Relaxed structures from a DFT study of the reaction SiCl2* → SiCl* + Cl* (decomposition of an adsorbed fragment; the group's Cl moves to a surface Si atom that is two bonds from its site) bridging the two atoms of one dimer (Si and Si) on otherwise clean Si0.5Ge0.5(001)-2×1, strained to the lattice of Si (−2.0%)

They can include metastable forms and reference structures, such as a clean host or a free molecule. Learned potentials proposed many of the starting structures, and made any amorphous part.

A slab (Cl2Ge55H32Si58), relaxed in r2SCAN+rVV10 with the first 64 atoms held:
147
Lattice="15.3748 0 0 0 15.3748 0 0 0 25" pbc="T T F"
H 1.922 0.803 6.033
H 5.766 0.766 6
H 9.609 0.803 6.033
H 13.453 0.766 6
H 1.922 3.04 6.033
H 9.609 3.04 6.033
H 5.766 3.078 6
H 13.453 3.078 6
H 1.922 4.647 6.033
H 5.766 4.647 6.033
H 9.609 4.61 6
H 13.453 4.61 6
H 1.922 6.884 6.033
H 5.766 6.884 6.033
H 9.609 6.921 6
H 13.453 6.921 6
H 1.922 8.453 6
H 5.766 8.453 6
H 9.609 8.453 6
H 13.453 8.491 6.033
H 13.453 10.728 6.033
H 1.922 10.765 6
H 5.766 10.765 6
H 9.609 10.765 6
H 1.922 12.335 6.033
H 5.766 12.335 6.033
H 9.609 12.297 6
H 13.453 12.335 6.033
H 1.922 14.571 6.033
H 5.766 14.571 6.033
H 9.609 14.609 6
H 13.453 14.571 6.033
Si 1.922 1.922 7.018
Ge 5.766 1.922 7.018
Si 9.609 1.922 7.018
Ge 13.453 1.922 7.018
Si 1.922 5.766 7.018
Si 5.766 5.766 7.018
Ge 9.609 5.766 7.018
Ge 13.453 5.766 7.018
Ge 1.922 9.609 7.018
Ge 5.766 9.609 7.018
Ge 9.609 9.609 7.018
Si 13.453 9.609 7.018
Si 1.922 13.453 7.018
Si 5.766 13.453 7.018
Ge 9.609 13.453 7.018
Si 13.453 13.453 7.018
Si 0 1.922 8.424
Ge 3.844 1.922 8.424
Si 7.687 1.922 8.424
Ge 11.531 1.922 8.424
Ge 0 5.766 8.424
Si 3.844 5.766 8.424
Ge 7.687 5.766 8.424
Ge 11.531 5.766 8.424
Ge 0 9.609 8.424
Si 3.844 9.609 8.424
Si 7.687 9.609 8.424
Si 11.531 9.609 8.424
Ge 0 13.453 8.424
Ge 3.844 13.453 8.424
Si 7.687 13.453 8.424
Si 11.531 13.453 8.424
Si 7.671 0.004 9.806
Si 15.33 0.023 9.806
Ge 7.65 3.809 9.818
Si 11.611 3.833 9.811
Ge 15.342 3.811 9.836
Si 3.879 3.856 9.774
Ge 3.827 7.694 9.813
Ge 7.666 7.721 9.844
Ge 11.557 7.732 9.831
Si 15.359 7.697 9.815
Ge 3.866 11.507 9.833
Si 7.709 11.522 9.788
Si 11.547 11.525 9.798
Si 15.345 11.526 9.831
Ge 3.853 0.006 9.889
Ge 11.527 15.35 9.879
Si 1.857 0.029 11.148
Ge 1.98 3.814 11.149
Ge 9.658 3.759 11.102
Si 1.874 7.718 11.143
Si 1.895 11.513 11.121
Si 9.626 11.501 11.14
Si 9.539 0.005 11.208
Si 9.618 7.757 11.153
Ge 5.72 3.801 11.291
Si 13.454 3.815 11.284
Ge 5.73 7.709 11.327
Ge 13.495 7.745 11.301
Ge 5.828 11.546 11.285
Ge 13.44 11.513 11.319
Si 13.476 15.354 11.28
Ge 5.812 0.022 11.363
Ge 9.681 5.763 12.365
Si 1.932 1.894 12.529
Ge 1.932 5.791 12.539
Si 1.884 9.63 12.471
Ge 1.903 13.449 12.494
Si 9.582 13.419 12.487
Si 9.548 1.928 12.584
Si 13.482 1.893 12.643
Si 9.627 9.606 12.567
Ge 5.707 5.736 12.73
Ge 13.556 5.758 12.696
Si 13.491 13.472 12.719
Ge 5.715 9.647 12.8
Si 13.432 9.604 12.829
Ge 5.789 13.444 12.83
Ge 5.773 1.952 12.904
Ge 7.818 5.767 13.857
Ge 11.508 5.788 13.934
Ge 0.047 1.849 14.042
Ge 11.51 1.925 13.974
Si 0.089 9.527 14.021
Si 3.653 9.716 14.034
Ge 11.467 13.293 14.014
Si 3.691 2.006 14.094
Si 0.103 5.908 14.112
Si 7.76 9.677 14.054
Si 3.734 13.282 14.086
Si 0.048 13.559 14.073
Si 7.836 13.567 14.102
Ge 3.776 5.633 14.22
Ge 11.404 9.6 14.215
Ge 7.838 1.946 14.318
Si 0.943 3.883 14.843
Si 2.808 7.694 14.809
Si 0.939 11.549 14.789
Si 8.763 11.597 14.894
Ge 2.851 15.319 14.893
Ge 10.516 15.316 14.909
Si 8.292 7.68 15.114
Si 10.99 3.876 15.176
Si 10.693 7.511 15.326
Ge 8.617 4.166 15.513
Si 0.585 7.748 15.531
Ge 3.211 11.491 15.671
Si 8.257 15.333 15.656
Ge 0.468 15.36 15.698
Ge 3.198 3.75 15.757
Ge 11.029 11.537 15.754
Si 9.16 6.428 16.877
Cl 11.954 3.856 17.024
Cl 9.099 6.748 18.915

A slab (Cl2Ge55H32Si58), relaxed in r2SCAN+rVV10 with the first 64 atoms held:
147
Lattice="15.3748 0 0 0 15.3748 0 0 0 25" pbc="T T F"
H 1.922 0.803 6.033
H 5.766 0.766 6
H 9.609 0.803 6.033
H 13.453 0.766 6
H 1.922 3.04 6.033
H 9.609 3.04 6.033
H 5.766 3.078 6
H 13.453 3.078 6
H 1.922 4.647 6.033
H 5.766 4.647 6.033
H 9.609 4.61 6
H 13.453 4.61 6
H 1.922 6.884 6.033
H 5.766 6.884 6.033
H 9.609 6.921 6
H 13.453 6.921 6
H 1.922 8.453 6
H 5.766 8.453 6
H 9.609 8.453 6
H 13.453 8.491 6.033
H 13.453 10.728 6.033
H 1.922 10.765 6
H 5.766 10.765 6
H 9.609 10.765 6
H 1.922 12.335 6.033
H 5.766 12.335 6.033
H 9.609 12.297 6
H 13.453 12.335 6.033
H 1.922 14.571 6.033
H 5.766 14.571 6.033
H 9.609 14.609 6
H 13.453 14.571 6.033
Si 1.922 1.922 7.018
Ge 5.766 1.922 7.018
Si 9.609 1.922 7.018
Ge 13.453 1.922 7.018
Si 1.922 5.766 7.018
Si 5.766 5.766 7.018
Ge 9.609 5.766 7.018
Ge 13.453 5.766 7.018
Ge 1.922 9.609 7.018
Ge 5.766 9.609 7.018
Ge 9.609 9.609 7.018
Si 13.453 9.609 7.018
Si 1.922 13.453 7.018
Si 5.766 13.453 7.018
Ge 9.609 13.453 7.018
Si 13.453 13.453 7.018
Si 0 1.922 8.424
Ge 3.844 1.922 8.424
Si 7.687 1.922 8.424
Ge 11.531 1.922 8.424
Ge 0 5.766 8.424
Si 3.844 5.766 8.424
Ge 7.687 5.766 8.424
Ge 11.531 5.766 8.424
Ge 0 9.609 8.424
Si 3.844 9.609 8.424
Si 7.687 9.609 8.424
Si 11.531 9.609 8.424
Ge 0 13.453 8.424
Ge 3.844 13.453 8.424
Si 7.687 13.453 8.424
Si 11.531 13.453 8.424
Si 7.664 0.001 9.792
Si 15.327 0.028 9.808
Ge 7.658 3.817 9.834
Si 11.598 3.847 9.828
Ge 15.339 3.813 9.84
Si 3.892 3.864 9.784
Ge 3.83 7.689 9.815
Ge 11.539 7.722 9.844
Si 15.35 7.689 9.818
Ge 3.87 11.506 9.828
Si 7.704 11.52 9.783
Si 11.553 11.526 9.788
Si 15.363 11.534 9.815
Ge 3.843 0.001 9.879
Ge 7.665 7.715 9.851
Ge 11.544 15.343 9.863
Si 1.853 0.032 11.146
Ge 1.982 3.813 11.147
Si 1.872 7.717 11.139
Si 1.902 11.516 11.118
Si 9.627 11.513 11.12
Ge 9.655 3.785 11.154
Si 9.603 7.721 11.188
Si 9.553 15.361 11.156
Ge 5.796 0.015 11.335
Si 13.474 0.004 11.285
Ge 5.731 3.826 11.317
Si 13.447 3.816 11.292
Ge 5.733 7.69 11.336
Ge 13.48 7.718 11.308
Ge 5.826 11.544 11.281
Ge 13.465 11.55 11.278
Si 1.926 1.895 12.53
Si 9.553 1.876 12.529
Ge 1.92 5.792 12.534
Ge 9.617 5.776 12.515
Si 1.897 9.63 12.461
Si 9.617 9.609 12.534
Si 9.578 13.421 12.463
Ge 1.905 13.451 12.491
Si 13.451 1.911 12.67
Ge 13.519 5.736 12.741
Si 13.497 9.64 12.74
Si 13.5 13.491 12.705
Ge 5.755 5.755 12.798
Ge 5.71 9.639 12.784
Ge 5.786 13.445 12.813
Ge 5.768 1.926 12.86
Ge 0.039 1.861 14.042
Ge 11.466 1.991 14
Si 0.103 9.542 14.002
Si 3.656 9.711 14.033
Si 7.754 9.652 14.031
Ge 11.465 13.365 13.971
Si 3.701 2.001 14.079
Ge 7.789 5.642 14.123
Ge 11.489 5.7 14.065
Si 0.098 5.907 14.116
Ge 11.495 9.693 14.066
Si 3.738 13.284 14.078
Si 0.048 13.573 14.071
Si 7.83 13.559 14.079
Ge 7.838 1.935 14.192
Ge 3.767 5.633 14.215
Si 0.951 3.884 14.849
Si 2.797 7.692 14.809
Si 0.946 11.565 14.778
Si 8.747 11.584 14.837
Ge 2.856 15.322 14.885
Ge 10.482 15.361 14.885
Si 8.333 7.696 15.145
Si 10.926 7.685 15.182
Si 10.752 3.832 15.322
Si 0.569 7.761 15.52
Ge 11.029 11.565 15.637
Si 8.21 15.347 15.594
Ge 3.21 3.743 15.75
Ge 8.317 3.843 15.745
Ge 3.215 11.494 15.663
Ge 0.473 15.371 15.695
Cl 11.807 3.767 17.124
Si 9.593 7.636 17.092
Cl 9.618 9.522 17.996

A slab (Cl2Ge55H34Si58), relaxed in r2SCAN+rVV10 with the first 64 atoms held:
149
Lattice="15.3748 0 0 0 15.3748 0 0 0 25" pbc="T T F"
H 1.922 0.803 6.033
H 5.766 0.766 6
H 9.609 0.803 6.033
H 13.453 0.766 6
H 1.922 3.04 6.033
H 9.609 3.04 6.033
H 5.766 3.078 6
H 13.453 3.078 6
H 1.922 4.647 6.033
H 5.766 4.647 6.033
H 9.609 4.61 6
H 13.453 4.61 6
H 1.922 6.884 6.033
H 5.766 6.884 6.033
H 9.609 6.921 6
H 13.453 6.921 6
H 1.922 8.453 6
H 5.766 8.453 6
H 9.609 8.453 6
H 13.453 8.491 6.033
H 13.453 10.728 6.033
H 1.922 10.765 6
H 5.766 10.765 6
H 9.609 10.765 6
H 1.922 12.335 6.033
H 5.766 12.335 6.033
H 9.609 12.297 6
H 13.453 12.335 6.033
H 1.922 14.571 6.033
H 5.766 14.571 6.033
H 9.609 14.609 6
H 13.453 14.571 6.033
Si 1.922 1.922 7.018
Ge 5.766 1.922 7.018
Si 9.609 1.922 7.018
Ge 13.453 1.922 7.018
Si 1.922 5.766 7.018
Si 5.766 5.766 7.018
Ge 9.609 5.766 7.018
Ge 13.453 5.766 7.018
Ge 1.922 9.609 7.018
Ge 5.766 9.609 7.018
Ge 9.609 9.609 7.018
Si 13.453 9.609 7.018
Si 1.922 13.453 7.018
Si 5.766 13.453 7.018
Ge 9.609 13.453 7.018
Si 13.453 13.453 7.018
Si 0 1.922 8.424
Ge 3.844 1.922 8.424
Si 7.687 1.922 8.424
Ge 11.531 1.922 8.424
Ge 0 5.766 8.424
Si 3.844 5.766 8.424
Ge 7.687 5.766 8.424
Ge 11.531 5.766 8.424
Ge 0 9.609 8.424
Si 3.844 9.609 8.424
Si 7.687 9.609 8.424
Si 11.531 9.609 8.424
Ge 0 13.453 8.424
Ge 3.844 13.453 8.424
Si 7.687 13.453 8.424
Si 11.531 13.453 8.424
Si 7.678 0.002 9.783
Si 15.325 0.027 9.809
Ge 7.661 3.816 9.828
Si 11.595 3.842 9.827
Ge 15.325 3.813 9.844
Si 3.884 3.866 9.783
Ge 3.839 7.688 9.825
Si 15.351 7.689 9.823
Ge 3.868 11.502 9.831
Si 7.698 11.528 9.769
Si 11.556 11.533 9.78
Si 15.354 11.535 9.82
Ge 7.678 7.714 9.857
Ge 11.538 7.721 9.851
Ge 11.56 15.343 9.858
Ge 3.831 15.372 9.873
Ge 1.973 3.812 11.144
Si 1.875 7.713 11.143
Si 1.899 11.509 11.118
Si 9.617 11.531 11.086
Si 9.568 15.363 11.143
Si 1.849 0.025 11.152
Ge 9.649 3.805 11.153
Si 9.607 7.724 11.21
Si 13.483 0.002 11.297
Ge 5.735 3.84 11.306
Si 13.435 3.816 11.307
Ge 13.482 7.724 11.317
Ge 5.83 11.512 11.279
Ge 13.456 11.556 11.288
Ge 5.8 15.365 11.302
Ge 5.749 7.694 11.353
Si 9.65 13.434 12.442
Si 1.925 1.895 12.526
Si 9.631 1.874 12.508
Ge 1.918 5.785 12.538
Ge 9.628 5.769 12.535
Si 1.906 9.626 12.467
Si 9.642 9.665 12.494
Ge 1.903 13.441 12.497
Si 13.436 1.91 12.687
Si 13.471 13.493 12.727
Ge 5.712 1.906 12.795
Ge 13.511 5.743 12.755
Ge 5.747 5.75 12.819
Ge 5.756 9.631 12.828
Si 13.484 9.645 12.753
Ge 5.768 13.429 12.785
Ge 11.456 1.831 14.038
Ge 0.039 1.868 14.036
Si 0.103 9.551 14.002
Si 3.672 9.705 14.038
Si 7.835 13.415 14.022
Ge 11.44 13.471 14.026
Ge 7.793 1.897 14.083
Si 3.691 1.995 14.084
Ge 7.801 5.746 14.127
Ge 11.486 5.759 14.097
Si 0.096 5.916 14.124
Si 7.838 9.635 14.055
Ge 11.464 9.74 14.054
Si 3.739 13.27 14.084
Si 0.038 13.576 14.072
Ge 3.756 5.632 14.223
Si 0.949 3.891 14.85
Si 2.797 7.696 14.819
Si 0.944 11.573 14.783
Si 8.888 11.538 14.872
Ge 2.856 15.309 14.885
Si 8.873 15.313 14.857
Si 8.445 7.737 15.242
Si 10.892 7.751 15.224
Si 10.926 3.789 15.28
Ge 8.498 3.806 15.414
Si 0.571 7.772 15.523
Ge 0.476 0.002 15.689
Ge 3.217 11.484 15.67
Ge 11.154 11.608 15.69
Ge 11.127 15.333 15.681
Ge 3.21 3.74 15.756
H 7.952 3.751 16.846
Cl 11.765 3.743 17.181
Si 9.69 7.697 17.195
H 9.666 6.406 17.927
Cl 9.628 9.264 18.521

A slab (Cl2Ge55H32Si58), relaxed in r2SCAN+rVV10 with the first 64 atoms held:
147
Lattice="15.3748 0 0 0 15.3748 0 0 0 25" pbc="T T F"
H 1.922 0.803 6.033
H 5.766 0.766 6
H 9.609 0.803 6.033
H 13.453 0.766 6
H 1.922 3.04 6.033
H 9.609 3.04 6.033
H 5.766 3.078 6
H 13.453 3.078 6
H 1.922 4.647 6.033
H 5.766 4.647 6.033
H 9.609 4.61 6
H 13.453 4.61 6
H 1.922 6.884 6.033
H 5.766 6.884 6.033
H 9.609 6.921 6
H 13.453 6.921 6
H 1.922 8.453 6
H 5.766 8.453 6
H 9.609 8.453 6
H 13.453 8.491 6.033
H 13.453 10.728 6.033
H 1.922 10.765 6
H 5.766 10.765 6
H 9.609 10.765 6
H 1.922 12.335 6.033
H 5.766 12.335 6.033
H 9.609 12.297 6
H 13.453 12.335 6.033
H 1.922 14.571 6.033
H 5.766 14.571 6.033
H 9.609 14.609 6
H 13.453 14.571 6.033
Si 1.922 1.922 7.018
Ge 5.766 1.922 7.018
Si 9.609 1.922 7.018
Ge 13.453 1.922 7.018
Si 1.922 5.766 7.018
Si 5.766 5.766 7.018
Ge 9.609 5.766 7.018
Ge 13.453 5.766 7.018
Ge 1.922 9.609 7.018
Ge 5.766 9.609 7.018
Ge 9.609 9.609 7.018
Si 13.453 9.609 7.018
Si 1.922 13.453 7.018
Si 5.766 13.453 7.018
Ge 9.609 13.453 7.018
Si 13.453 13.453 7.018
Si 0 1.922 8.424
Ge 3.844 1.922 8.424
Si 7.687 1.922 8.424
Ge 11.531 1.922 8.424
Ge 0 5.766 8.424
Si 3.844 5.766 8.424
Ge 7.687 5.766 8.424
Ge 11.531 5.766 8.424
Ge 0 9.609 8.424
Si 3.844 9.609 8.424
Si 7.687 9.609 8.424
Si 11.531 9.609 8.424
Ge 0 13.453 8.424
Ge 3.844 13.453 8.424
Si 7.687 13.453 8.424
Si 11.531 13.453 8.424
Si 7.677 0.003 9.783
Si 15.328 0.027 9.806
Ge 7.66 3.816 9.83
Si 11.59 3.842 9.833
Ge 15.324 3.813 9.843
Si 3.883 3.865 9.782
Ge 3.835 7.689 9.821
Ge 11.537 7.721 9.85
Si 15.352 7.69 9.818
Ge 3.867 11.504 9.829
Si 7.705 11.524 9.777
Si 11.554 11.53 9.785
Si 15.354 11.534 9.82
Ge 7.676 7.714 9.856
Ge 11.561 15.344 9.857
Ge 3.834 15.373 9.875
Ge 1.972 3.812 11.142
Si 1.873 7.714 11.141
Si 1.899 11.511 11.116
Si 9.624 11.517 11.109
Si 9.566 15.361 11.141
Si 1.85 0.026 11.151
Ge 9.642 3.788 11.165
Si 9.605 7.726 11.209
Si 13.487 0.003 11.291
Ge 5.731 3.837 11.305
Si 13.434 3.816 11.307
Ge 5.743 7.7 11.345
Ge 13.485 7.727 11.309
Ge 5.828 11.521 11.276
Ge 13.457 11.558 11.289
Ge 5.802 15.371 11.306
Si 9.649 13.433 12.442
Si 1.927 1.896 12.524
Si 9.634 1.864 12.529
Ge 1.918 5.786 12.535
Ge 9.64 5.765 12.532
Si 1.904 9.628 12.463
Si 9.636 9.637 12.535
Ge 1.903 13.442 12.496
Si 13.439 1.907 12.683
Ge 13.516 5.749 12.745
Si 13.486 9.644 12.749
Si 13.472 13.498 12.723
Ge 5.722 1.911 12.805
Ge 5.741 5.756 12.802
Ge 5.743 9.638 12.817
Ge 5.77 13.434 12.786
Ge 11.469 1.829 14.04
Ge 0.04 1.869 14.033
Si 0.104 9.554 13.997
Si 3.666 9.709 14.034
Si 7.837 13.426 14.02
Ge 11.443 13.495 14.016
Ge 7.789 1.934 14.123
Si 3.692 1.997 14.082
Ge 7.784 5.75 14.112
Ge 11.501 5.767 14.092
Si 0.095 5.918 14.12
Si 7.802 9.641 14.068
Ge 11.486 9.71 14.081
Si 3.74 13.273 14.083
Si 0.037 13.58 14.07
Ge 3.758 5.634 14.219
Si 0.947 3.893 14.845
Si 2.797 7.697 14.813
Si 0.943 11.577 14.779
Si 8.867 11.539 14.875
Ge 2.856 15.312 14.884
Si 8.863 15.334 14.852
Si 8.39 7.725 15.241
Si 10.945 3.795 15.263
Si 10.906 7.728 15.261
Ge 8.502 3.849 15.469
Si 0.571 7.774 15.519
Ge 0.476 0.005 15.689
Ge 3.216 11.486 15.668
Ge 11.14 11.619 15.656
Ge 11.122 15.339 15.685
Ge 3.209 3.743 15.753
Cl 11.827 3.749 17.143
Si 9.626 7.585 17.224
Cl 9.574 9.497 18.093
